Relaxed crystal structures

K2NaCu3P2 (R-3m), relaxed in r2SCAN:
{"group": "R-3m", "cell": {"a": 5.609, "c": 19.621}, "sites": [["Na", "3a", 0, 0, 0], ["K", "6c", 0, 0, 0.4076], ["Cu", "9d", 0.5, 0, 0.5], ["P", "6c", 0, 0, 0.245]]}

K3Au3P2 (R-3m), relaxed in r2SCAN:
{"group": "R-3m", "cell": {"a": 6.168, "c": 19.559}, "sites": [["K", "3a", 0, 0, 0], ["K", "6c", 0, 0, 0.4126], ["Au", "9d", 0.5, 0, 0.5], ["P", "6c", 0, 0, 0.2491]]}

K3Pd2H3 (R-3m), relaxed in r2SCAN:
{"group": "R-3m", "cell": {"a": 5.958, "c": 15.339}, "sites": [["K", "3a", 0, 0, 0], ["K", "6c", 0, 0, 0.4014], ["H", "9d", 0.5, 0, 0.5], ["Pd", "6c", 0, 0, 0.1884]]}

RbK2Au3P2 (R-3m), relaxed in r2SCAN:
{"group": "R-3m", "cell": {"a": 6.196, "c": 19.744}, "sites": [["Rb", "3a", 0, 0, 0], ["K", "6c", 0, 0, 0.4124], ["Au", "9d", 0.5, 0, 0.5], ["P", "6c", 0, 0, 0.2479]]}
